Relaxed structures from a DFT study of Si on Ge's site at the 30° Shockley partial in Ge (Fd-3m)

They can include metastable forms and reference structures, such as a clean host or a free molecule. Learned potentials proposed many of the starting structures, and made any amorphous part.

The defect in the dipole's cell (Ge575Si, charge +2), relaxed in r2SCAN:
576
Lattice="21.4749 -19.7064 0.976 20.3655 19.7064 -0.8394 0 0 16.0607" pbc="T T T"
Ge 12.512 9.423 -0.338
Ge 28.773 10.248 -0.279
Ge 17.22 6.145 -0.165
Ge 26.493 6.962 -0.193
Ge 19.522 9.418 -0.153
Ge 26.47 9.413 -0.203
Ge 14.85 10.234 -0.217
Ge 21.841 10.232 -0.152
Ge 14.877 12.705 -0.191
Ge 24.165 13.513 -0.15
Ge 21.944 2.862 -0.054
Ge 17.277 3.685 -0.095
Ge 24.25 3.685 -0.08
Ge 24.187 6.141 -0.14
Ge 19.543 6.957 -0.138
Ge 21.85 12.694 -0.12
Ge 17.216 13.515 -0.129
Ge 24.204 15.972 -0.078
Ge 17.279 15.978 -0.044
Ge 19.617 16.808 -0.026
Ge 19.746 -0.415 0.087
Ge 15.197 0.405 0.073
Ge 22.046 0.404 0.064
Ge 12.931 -0.428 0.154
Ge 12.968 -2.9 0.287
Ge 26.893 -2.864 0.269
Ge 29.33 -6.947 0.427
Ge 10.746 -6.302 0.459
Ge 31.664 -6.091 0.528
Ge 10.738 -3.895 0.457
Ge 31.667 -3.595 0.467
Ge 8.409 -7.025 0.582
Ge 6.14 -2.893 0.696
Ge 34.036 -2.831 0.882
Ge 6.205 -0.407 0.872
Ge 3.946 0.431 0.975
Ge 41.293 -0.426 1.112
Ge 39.007 0.416 1.178
Ge 4.233 2.889 1.207
Ge 6.601 3.691 1.281
Ge 34.258 -0.382 1.354
Ge 6.649 6.158 1.371
Ge 34.553 3.769 1.508
Ge 34.586 6.207 1.547
Ge 8.997 6.942 1.581
Ge 11.346 10.27 1.641
Ge 13.709 6.138 1.745
Ge 29.963 7.001 1.679
Ge 29.945 9.442 1.699
Ge 9.597 -0.652 1.791
Ge 11.432 2.812 1.752
Ge 32.24 3.017 1.753
Ge 13.752 3.671 1.831
Ge 27.666 6.156 1.802
Ge 16.037 6.958 1.826
Ge 16.025 9.423 1.805
Ge 25.311 10.226 1.814
Ge 25.311 12.679 1.839
Ge 18.456 2.863 1.937
Ge 25.426 2.868 1.928
Ge 20.77 3.679 1.941
Ge 27.722 3.702 1.863
Ge 20.71 6.138 1.879
Ge 23.023 6.954 1.868
Ge 22.999 9.411 1.853
Ge 18.354 10.235 1.85
Ge 18.372 12.699 1.884
Ge 20.697 13.517 1.896
Ge 30.093 -0.393 2.018
Ge 25.557 0.41 2.018
Ge 20.752 15.978 1.977
Ge 23.073 16.808 1.951
Ge 16.284 -0.419 2.134
Ge 23.255 -0.415 2.061
Ge 11.746 0.385 2.134
Ge 18.585 0.407 2.092
Ge 18.765 -16.816 2.202
Ge 21.086 -15.986 2.176
Ge 21.07 -3.688 2.212
Ge 16.421 -2.877 2.227
Ge 23.384 -2.871 2.216
Ge 21.142 -13.526 2.257
Ge 16.527 -12.688 2.313
Ge 23.467 -12.708 2.269
Ge 16.527 -10.236 2.339
Ge 23.485 -10.244 2.303
Ge 18.839 -9.42 2.299
Ge 25.813 -9.431 2.348
Ge 18.816 -6.963 2.285
Ge 25.802 -6.966 2.327
Ge 14.172 -6.166 2.349
Ge 21.13 -6.147 2.273
Ge 14.126 -3.71 2.293
Ge 28.087 -3.679 2.321
Ge 28.13 -6.145 2.407
Ge 9.58 -3.008 2.431
Ge 30.407 -2.82 2.4
Ge 32.238 0.649 2.363
Ge 30.493 -10.277 2.512
Ge 11.896 -9.462 2.459
Ge 11.88 -7.022 2.48
Ge 32.841 -6.95 2.572
Ge 7.253 -6.218 2.607
Ge 7.275 -3.778 2.651
Ge 35.189 -6.165 2.781
Ge 7.577 0.379 2.799
Ge 35.236 -3.696 2.872
Ge 37.604 -2.897 2.946
Ge 2.831 -0.425 2.975
Ge 0.545 0.417 3.041
Ge 37.891 -0.44 3.177
Ge 35.633 0.4 3.28
Ge 7.8 2.826 3.271
Ge 35.698 2.885 3.456
Ge 10.174 6.083 3.624
Ge 33.424 7 3.573
Ge 10.171 3.587 3.685
Si 31.104 3.873 3.699
Ge 31.093 6.241 3.693
Ge 12.509 6.939 3.725
Ge 12.512 9.424 3.678
Ge 28.788 10.235 3.732
Ge 26.506 6.966 3.819
Ge 26.476 9.419 3.811
Ge 14.849 10.24 3.8
Ge 14.87 12.713 3.829
Ge 14.946 2.855 3.883
Ge 28.907 2.906 3.863
Ge 17.269 3.678 3.923
Ge 24.255 3.682 3.93
Ge 17.214 6.14 3.851
Ge 24.198 6.141 3.873
Ge 19.537 6.954 3.878
Ge 19.521 9.416 3.86
Ge 21.841 10.234 3.863
Ge 21.857 12.696 3.893
Ge 17.209 13.517 3.894
Ge 24.175 13.514 3.862
Ge 24.225 15.975 3.931
Ge 28.914 0.429 3.998
Ge 21.95 2.863 3.958
Ge 17.266 15.98 3.983
Ge 19.602 16.807 3.997
Ge 19.794 -0.413 4.089
Ge 26.647 -0.407 4.079
Ge 15.072 0.401 4.122
Ge 22.094 0.406 4.065
Ge 22.22 -16.816 4.179
Ge 17.634 -15.981 4.231
Ge 24.559 -15.986 4.197
Ge 17.593 -3.696 4.235
Ge 24.565 -3.69 4.248
Ge 19.898 -2.871 4.208
Ge 12.763 -0.454 4.231
Ge 17.674 -13.522 4.302
Ge 24.622 -13.524 4.281
Ge 19.989 -12.702 4.272
Ge 26.961 -12.713 4.344
Ge 19.998 -10.241 4.304
Ge 22.317 -9.425 4.306
Ge 15.344 -6.975 4.345
Ge 22.297 -6.964 4.291
Ge 17.651 -6.153 4.293
Ge 24.62 -6.151 4.318
Ge 12.969 -2.902 4.309
Ge 26.882 -2.858 4.288
Ge 13.063 -10.272 4.435
Ge 26.988 -10.242 4.37
Ge 15.364 -9.429 4.355
Ge 29.335 -6.947 4.441
Ge 29.327 -9.431 4.49
Ge 10.699 -6.173 4.483
Ge 31.673 -6.095 4.539
Ge 10.68 -3.71 4.489
Ge 31.685 -3.601 4.475
Ge 8.405 -7.022 4.597
Ge 6.184 -2.924 4.702
Ge 6.401 -0.457 4.819
Ge 34.072 -2.854 4.878
Ge 4.098 0.41 4.939
Ge 32.308 0.642 4.927
Ge 41.226 -0.427 5.172
Ge 4.256 2.879 5.211
Ge 34.445 -0.42 5.262
Ge 38.937 0.415 5.25
Ge 6.616 3.682 5.276
Ge 6.658 6.152 5.375
Ge 34.58 3.776 5.479
Ge 32.274 3.005 5.578
Ge 34.594 6.212 5.555
Ge 9.002 6.941 5.591
Ge 29.958 7.006 5.733
Ge 29.944 9.445 5.732
Ge 11.345 10.271 5.657
Ge 11.4 2.795 5.783
Ge 13.697 6.125 5.765
Ge 27.661 6.158 5.826
Ge 16.03 6.949 5.842
Ge 16.023 9.417 5.818
Ge 25.31 10.223 5.829
Ge 30.267 -0.366 5.928
Ge 18.461 2.864 5.949
Ge 25.421 2.869 5.945
Ge 13.734 3.653 5.851
Ge 27.716 3.704 5.864
Ge 20.712 6.139 5.891
Ge 23.026 6.953 5.878
Ge 22.998 9.41 5.866
Ge 18.353 10.23 5.864
Ge 18.376 12.693 5.895
Ge 25.305 12.675 5.86
Ge 20.702 13.515 5.907
Ge 20.773 3.68 5.953
Ge 20.76 15.976 5.984
Ge 23.084 16.808 5.957
Ge 16.322 -0.42 6.099
Ge 23.226 -0.416 6.109
Ge 18.614 0.408 6.074
Ge 25.518 0.412 6.083
Ge 18.753 -16.817 6.226
Ge 21.077 -15.985 6.199
Ge 21.067 -3.689 6.229
Ge 16.426 -2.878 6.234
Ge 23.379 -2.872 6.234
Ge 21.137 -13.523 6.276
Ge 16.534 -12.684 6.322
Ge 23.462 -12.702 6.288
Ge 23.485 -10.238 6.318
Ge 18.84 -9.419 6.316
Ge 18.814 -6.962 6.304
Ge 25.809 -6.957 6.341
Ge 21.127 -6.148 6.291
Ge 14.133 -3.714 6.313
Ge 28.105 -3.66 6.331
Ge 11.573 0.359 6.255
Ge 16.529 -10.233 6.354
Ge 11.897 -9.466 6.446
Ge 25.816 -9.424 6.365
Ge 11.885 -7.027 6.442
Ge 14.178 -6.169 6.357
Ge 28.141 -6.133 6.417
Ge 30.439 -2.801 6.4
Ge 30.494 -10.279 6.526
Ge 32.836 -6.949 6.592
Ge 7.245 -6.223 6.628
Ge 9.547 -2.998 6.579
Ge 7.252 -3.785 6.7
Ge 35.18 -6.16 6.807
Ge 35.222 -3.689 6.906
Ge 2.9 -0.423 6.932
Ge 7.391 0.417 6.922
Ge 37.581 -2.887 6.972
Ge 0.612 0.418 7.01
Ge 37.739 -0.418 7.243
Ge 9.528 -0.645 7.252
Ge 7.764 2.849 7.306
Ge 35.436 0.447 7.365
Ge 35.648 2.914 7.479
Ge 10.165 6.087 7.644
Ge 33.434 7.01 7.585
Ge 10.152 3.593 7.708
Ge 31.159 3.701 7.688
Ge 31.139 6.163 7.7
Ge 12.503 6.939 7.742
Ge 12.512 9.423 7.692
Ge 28.773 10.248 7.744
Ge 26.493 6.961 7.837
Ge 26.47 9.413 7.827
Ge 14.85 10.234 7.813
Ge 14.877 12.705 7.839
Ge 14.961 2.854 7.895
Ge 28.871 2.894 7.873
Ge 17.277 3.685 7.935
Ge 24.25 3.685 7.945
Ge 17.22 6.145 7.865
Ge 24.187 6.141 7.89
Ge 19.542 6.957 7.892
Ge 19.522 9.418 7.877
Ge 21.841 10.232 7.879
Ge 21.85 12.694 7.911
Ge 17.216 13.515 7.902
Ge 24.165 13.513 7.88
Ge 29.076 0.446 7.952
Ge 21.944 2.862 7.974
Ge 17.279 15.978 7.986
Ge 24.204 15.972 7.952
Ge 19.617 16.808 8.004
Ge 19.746 -0.415 8.117
Ge 26.767 -0.41 8.06
Ge 15.197 0.405 8.104
Ge 22.046 0.404 8.094
Ge 22.236 -16.816 8.186
Ge 17.608 -15.985 8.25
Ge 24.572 -15.988 8.2
Ge 19.891 -2.872 8.224
Ge 12.931 -0.428 8.184
Ge 17.663 -13.524 8.32
Ge 24.629 -13.525 8.289
Ge 19.981 -12.705 8.29
Ge 19.997 -10.243 8.32
Ge 22.317 -9.425 8.322
Ge 22.302 -6.963 8.305
Ge 17.642 -6.15 8.31
Ge 24.625 -6.148 8.332
Ge 17.586 -3.691 8.252
Ge 24.57 -3.686 8.26
Ge 12.968 -2.9 8.317
Ge 26.893 -2.863 8.3
Ge 26.968 -12.72 8.353
Ge 26.99 -10.247 8.383
Ge 15.363 -9.429 8.372
Ge 15.334 -6.976 8.363
Ge 13.051 -10.248 8.451
Ge 29.326 -9.432 8.504
Ge 29.33 -6.947 8.457
Ge 10.746 -6.302 8.489
Ge 10.738 -3.895 8.487
Ge 31.668 -3.595 8.497
Ge 8.409 -7.025 8.609
Ge 31.664 -6.091 8.558
Ge 6.139 -2.893 8.727
Ge 34.038 -2.835 8.912
Ge 6.204 -0.407 8.903
Ge 3.946 0.431 9.006
Ge 41.293 -0.426 9.142
Ge 39.006 0.416 9.208
Ge 4.233 2.889 9.238
Ge 6.601 3.691 9.312
Ge 34.261 -0.389 9.385
Ge 6.649 6.158 9.402
Ge 34.563 3.768 9.532
Ge 34.586 6.207 9.576
Ge 8.997 6.942 9.611
Ge 32.258 2.998 9.749
Ge 29.958 7.011 9.704
Ge 29.943 9.45 9.725
Ge 11.346 10.269 9.671
Ge 9.597 -0.652 9.821
Ge 11.432 2.812 9.783
Ge 13.709 6.138 9.776
Ge 27.666 6.156 9.833
Ge 16.025 9.423 9.835
Ge 25.311 10.226 9.844
Ge 13.753 3.671 9.862
Ge 27.713 3.7 9.889
Ge 20.71 6.138 9.909
Ge 16.037 6.958 9.856
Ge 23.023 6.954 9.898
Ge 22.999 9.411 9.883
Ge 18.354 10.235 9.88
Ge 18.372 12.699 9.914
Ge 25.311 12.679 9.869
Ge 20.697 13.517 9.926
Ge 30.093 -0.394 10.049
Ge 25.555 0.41 10.048
Ge 18.457 2.864 9.967
Ge 25.419 2.867 9.955
Ge 20.771 3.679 9.97
Ge 20.752 15.978 10.007
Ge 23.073 16.808 9.981
Ge 23.254 -0.416 10.091
Ge 18.586 0.407 10.122
Ge 18.762 -16.816 10.23
Ge 21.084 -15.987 10.205
Ge 21.07 -3.688 10.242
Ge 23.384 -2.872 10.246
Ge 16.284 -0.418 10.164
Ge 11.746 0.385 10.164
Ge 21.141 -13.526 10.287
Ge 16.527 -12.688 10.343
Ge 23.466 -12.708 10.299
Ge 23.484 -10.244 10.333
Ge 18.839 -9.42 10.329
Ge 18.816 -6.963 10.315
Ge 21.129 -6.147 10.303
Ge 14.127 -3.709 10.323
Ge 16.421 -2.876 10.258
Ge 16.528 -10.236 10.369
Ge 25.813 -9.432 10.378
Ge 25.801 -6.966 10.357
Ge 14.173 -6.165 10.38
Ge 28.13 -6.146 10.437
Ge 28.086 -3.68 10.351
Ge 30.406 -2.821 10.43
Ge 32.241 0.643 10.392
Ge 30.492 -10.278 10.542
Ge 11.897 -9.461 10.489
Ge 11.88 -7.021 10.51
Ge 9.58 -3.008 10.461
Ge 32.841 -6.951 10.602
Ge 7.254 -6.219 10.636
Ge 7.275 -3.778 10.681
Ge 35.19 -6.167 10.812
Ge 7.577 0.379 10.829
Ge 35.237 -3.699 10.902
Ge 37.605 -2.898 10.976
Ge 2.831 -0.425 11.005
Ge 0.544 0.417 11.071
Ge 37.892 -0.44 11.208
Ge 35.633 0.397 11.311
Ge 7.8 2.826 11.302
Ge 35.698 2.883 11.487
Ge 33.431 7.011 11.603
Ge 10.171 3.586 11.716
Ge 31.101 3.883 11.727
Ge 10.174 6.083 11.655
Ge 31.093 6.29 11.723
Ge 12.512 9.424 11.709
Ge 12.509 6.939 11.756
Ge 26.504 6.967 11.849
Ge 26.476 9.42 11.841
Ge 14.849 10.239 11.831
Ge 28.787 10.237 11.762
Ge 14.947 2.855 11.914
Ge 28.87 2.89 11.895
Ge 17.214 6.14 11.882
Ge 24.197 6.141 11.903
Ge 19.537 6.954 11.908
Ge 19.521 9.416 11.891
Ge 21.841 10.233 11.893
Ge 14.87 12.713 11.86
Ge 21.857 12.695 11.923
Ge 17.209 13.517 11.924
Ge 24.175 13.514 11.893
Ge 28.907 0.419 12.029
Ge 21.949 2.863 11.989
Ge 17.271 3.678 11.953
Ge 24.254 3.682 11.961
Ge 17.266 15.98 12.013
Ge 24.225 15.975 11.961
Ge 19.602 16.807 12.027
Ge 19.794 -0.412 12.119
Ge 26.641 -0.414 12.109
Ge 22.094 0.406 12.096
Ge 22.218 -16.816 12.21
Ge 24.557 -15.986 12.227
Ge 19.898 -2.87 12.238
Ge 15.072 0.402 12.152
Ge 17.633 -15.982 12.261
Ge 17.673 -13.523 12.333
Ge 24.622 -13.524 12.312
Ge 19.988 -12.703 12.303
Ge 19.997 -10.242 12.334
Ge 22.317 -9.427 12.336
Ge 22.296 -6.966 12.321
Ge 17.653 -6.15 12.323
Ge 24.618 -6.154 12.348
Ge 17.594 -3.694 12.265
Ge 24.562 -3.694 12.278
Ge 12.97 -2.902 12.339
Ge 26.878 -2.863 12.318
Ge 12.764 -0.454 12.262
Ge 26.96 -12.713 12.374
Ge 26.988 -10.242 12.4
Ge 15.369 -9.423 12.386
Ge 15.346 -6.971 12.375
Ge 13.068 -10.263 12.466
Ge 29.326 -9.431 12.521
Ge 29.335 -6.948 12.471
Ge 10.699 -6.173 12.514
Ge 10.68 -3.709 12.519
Ge 31.685 -3.602 12.505
Ge 8.405 -7.021 12.628
Ge 31.673 -6.096 12.569
Ge 6.184 -2.925 12.732
Ge 6.401 -0.458 12.849
Ge 34.074 -2.858 12.908
Ge 4.098 0.409 12.97
Ge 32.31 0.636 12.961
Ge 41.226 -0.426 13.203
Ge 4.256 2.879 13.241
Ge 34.447 -0.427 13.292
Ge 38.937 0.414 13.281
Ge 6.615 3.682 13.306
Ge 6.658 6.152 13.406
Ge 34.585 3.775 13.513
Ge 32.291 2.988 13.639
Ge 34.593 6.213 13.586
Ge 9.002 6.941 13.621
Ge 11.345 10.271 13.687
Ge 11.401 2.795 13.813
Ge 13.698 6.125 13.796
Ge 29.954 7.016 13.769
Ge 16.023 9.416 13.848
Ge 29.942 9.453 13.767
Ge 13.735 3.653 13.882
Ge 27.706 3.704 13.899
Ge 20.712 6.139 13.922
Ge 27.66 6.159 13.855
Ge 16.03 6.949 13.873
Ge 23.025 6.953 13.909
Ge 22.999 9.41 13.897
Ge 18.354 10.229 13.895
Ge 25.31 10.224 13.859
Ge 18.376 12.693 13.926
Ge 25.305 12.675 13.891
Ge 20.702 13.515 13.938
Ge 30.265 -0.368 13.958
Ge 18.462 2.865 13.98
Ge 25.414 2.868 13.979
Ge 20.774 3.68 13.985
Ge 20.761 15.976 14.015
Ge 23.084 16.808 13.987
Ge 16.323 -0.42 14.13
Ge 23.225 -0.417 14.139
Ge 18.614 0.408 14.104
Ge 25.517 0.411 14.113
Ge 21.075 -15.985 14.23
Ge 18.75 -16.817 14.259
Ge 21.136 -13.524 14.306
Ge 23.462 -12.702 14.318
Ge 23.485 -10.238 14.349
Ge 18.84 -9.419 14.347
Ge 18.814 -6.962 14.335
Ge 21.127 -6.148 14.322
Ge 14.133 -3.713 14.343
Ge 21.067 -3.689 14.26
Ge 16.426 -2.877 14.264
Ge 23.379 -2.873 14.264
Ge 11.573 0.359 14.286
Ge 16.533 -12.684 14.353
Ge 16.529 -10.233 14.384
Ge 25.815 -9.425 14.396
Ge 25.809 -6.958 14.371
Ge 14.179 -6.168 14.387
Ge 28.141 -6.134 14.448
Ge 28.104 -3.662 14.361
Ge 30.438 -2.803 14.43
Ge 11.897 -9.464 14.477
Ge 11.885 -7.026 14.473
Ge 30.494 -10.279 14.556
Ge 32.836 -6.949 14.622
Ge 9.547 -2.998 14.61
Ge 7.246 -6.224 14.659
Ge 7.253 -3.786 14.732
Ge 35.18 -6.16 14.839
Ge 35.221 -3.689 14.938
Ge 37.581 -2.887 15.003
Ge 2.9 -0.423 14.963
Ge 0.612 0.418 15.041
Ge 7.391 0.417 14.952
Ge 9.528 -0.645 15.283
Ge 37.739 -0.418 15.274
Ge 7.764 2.849 15.336
Ge 35.436 0.448 15.394
Ge 35.647 2.915 15.515
Ge 33.434 7.01 15.616
Ge 10.152 3.593 15.738
Ge 31.159 3.701 15.733
Ge 10.165 6.087 15.674
Ge 31.139 6.163 15.73
Ge 12.503 6.939 15.772
Ge 14.961 2.854 15.925
Ge 28.87 2.894 15.903
Ge 29.075 0.446 15.981
Ge 26.767 -0.41 16.09
Ge 22.236 -16.816 16.217
Ge 24.572 -15.988 16.231
Ge 17.607 -15.985 16.285
Ge 24.629 -13.525 16.32
Ge 19.981 -12.705 16.321
Ge 22.302 -6.963 16.335
Ge 17.642 -6.15 16.34
Ge 17.586 -3.691 16.282
Ge 24.57 -3.687 16.29
Ge 19.891 -2.872 16.255
Ge 17.663 -13.524 16.351
Ge 26.968 -12.72 16.384
Ge 19.997 -10.243 16.351
Ge 26.99 -10.247 16.413
Ge 15.363 -9.429 16.402
Ge 22.317 -9.425 16.353
Ge 15.334 -6.976 16.394
Ge 24.625 -6.149 16.362
Ge 13.051 -10.247 16.481
Ge 29.326 -9.432 16.535
